Relaxed surfaces of K2C13B3 (P6/mmm)

Miller indices refer to the conventional cell with roughly a = 10.2 Å, c = 5.3 Å. A slab's termination, or an adsorbate's site, needn't be the most stable one. Unless it was free, the lattice is the bulk crystal's, which may come from another functional.

A (0001) slab (12 B, 52 C and 8 K atoms), relaxed in r2SCAN with the first 4 atoms held:
72
Lattice="10.212 0 0 -5.106 8.8438 0 0 0 26.272" pbc="T T F"
K 0 0 13.136
K 5.106 0 13.136
K -2.553 4.422 13.136
K 2.553 4.422 13.136
K 5.106 0 8.073
K 2.553 4.422 8.073
C 1.226 0.708 10.402
C 8.986 0.708 10.4
C 0 1.416 10.4
B 7.662 1.476 10.445
B -0.004 2.947 10.445
C 7.645 3.005 10.431
C -1.319 3.726 10.431
C 6.383 3.685 10.444
C 6.425 5.118 10.431
C -1.277 5.159 10.444
C -2.539 5.839 10.431
B 5.11 5.897 10.445
B -2.556 7.367 10.445
C 5.106 7.428 10.4
C -3.88 8.136 10.4
C 3.88 8.136 10.402
C 3.88 0.728 10.499
C 6.333 0.728 10.497
B 2.552 1.473 10.46
C 5.108 1.485 10.507
C 2.57 2.997 10.499
C 5.111 2.951 10.484
C 1.309 3.723 10.497
C 3.84 3.681 10.507
C 3.797 5.121 10.497
C 1.266 5.162 10.507
C 2.536 5.847 10.499
C -0.005 5.893 10.484
C -0.002 7.359 10.507
B 2.554 7.37 10.46
C -1.227 8.116 10.497
C 1.226 8.116 10.499
C 1.233 0.712 15.764
C 8.979 0.711 15.761
C 0 1.423 15.761
B 2.558 1.477 15.82
B 7.652 1.474 15.8
C 5.101 2.945 15.84
B 0.004 2.954 15.8
C 7.641 2.996 15.786
C -1.309 3.725 15.786
C 6.37 3.678 15.797
C 6.415 5.119 15.786
C -1.264 5.166 15.797
C -2.535 5.848 15.786
C 0.005 5.898 15.84
B 5.102 5.89 15.8
B -2.546 7.37 15.8
B 2.548 7.367 15.82
C 5.106 7.421 15.761
C -3.873 8.133 15.761
C 3.873 8.132 15.764
C 3.885 0.722 15.857
C 6.325 0.722 15.853
C 5.104 1.477 15.863
C 2.568 3.004 15.857
C 1.318 3.727 15.853
C 3.831 3.682 15.863
C 3.788 5.117 15.853
C 1.275 5.162 15.863
C 2.538 5.84 15.857
C 0.002 7.367 15.863
C -1.219 8.122 15.853
C 1.221 8.122 15.857
K 0 0 18.195
K -2.553 4.422 18.217

A (0001) slab (12 B, 52 C and 8 K atoms), relaxed in r2SCAN with the first 36 atoms held:
72
Lattice="10.212 0 0 -5.106 8.8438 0 0 0 23.594" pbc="T T F"
K 0 0 10.458
K 5.106 0 10.458
K -2.553 4.422 10.458
K 2.553 4.422 10.458
C 1.229 0.71 13.136
C 3.883 0.725 13.136
C 6.329 0.725 13.136
C 8.983 0.71 13.136
C 0 1.42 13.136
B 2.555 1.475 13.136
C 5.106 1.481 13.136
B 7.657 1.475 13.136
C 5.106 2.948 13.136
B 0 2.95 13.136
C 2.569 3 13.136
C 7.643 3 13.136
C -1.314 3.725 13.136
C 1.314 3.725 13.136
C 3.836 3.681 13.136
C 6.376 3.681 13.136
C 3.792 5.119 13.136
C 6.42 5.119 13.136
C -1.27 5.163 13.136
C 1.27 5.163 13.136
C -2.537 5.843 13.136
C 2.537 5.843 13.136
C 0 5.896 13.136
B 5.106 5.893 13.136
B -2.551 7.369 13.136
C 0 7.363 13.136
B 2.551 7.369 13.136
C 5.106 7.424 13.136
C -3.877 8.134 13.136
C -1.223 8.119 13.136
C 1.223 8.119 13.136
C 3.877 8.134 13.136
C 1.221 0.705 7.769
C 3.889 0.717 7.767
C 6.323 0.717 7.767
C 8.991 0.705 7.769
C 0 1.41 7.769
B 2.55 1.472 7.763
C 5.106 1.48 7.765
B 7.662 1.472 7.763
B 0 2.944 7.763
C 5.106 2.948 7.773
C 2.565 3.01 7.767
C 7.647 3.01 7.767
C -1.324 3.726 7.767
C 1.324 3.726 7.767
C 3.835 3.682 7.765
C 6.377 3.682 7.765
C 3.782 5.118 7.767
C 6.43 5.118 7.767
C -1.271 5.162 7.765
C 1.271 5.162 7.765
C -2.541 5.834 7.767
C 2.541 5.834 7.767
C 0 5.896 7.773
B 5.106 5.9 7.763
B -2.556 7.372 7.763
C 0 7.364 7.765
B 2.556 7.372 7.763
C 5.106 7.434 7.769
C -3.885 8.139 7.769
C -1.217 8.127 7.767
C 1.217 8.127 7.767
C 3.885 8.139 7.769
K 0 0 15.66
K 5.106 0 15.658
K -2.553 4.422 15.658
K 2.553 4.422 15.658
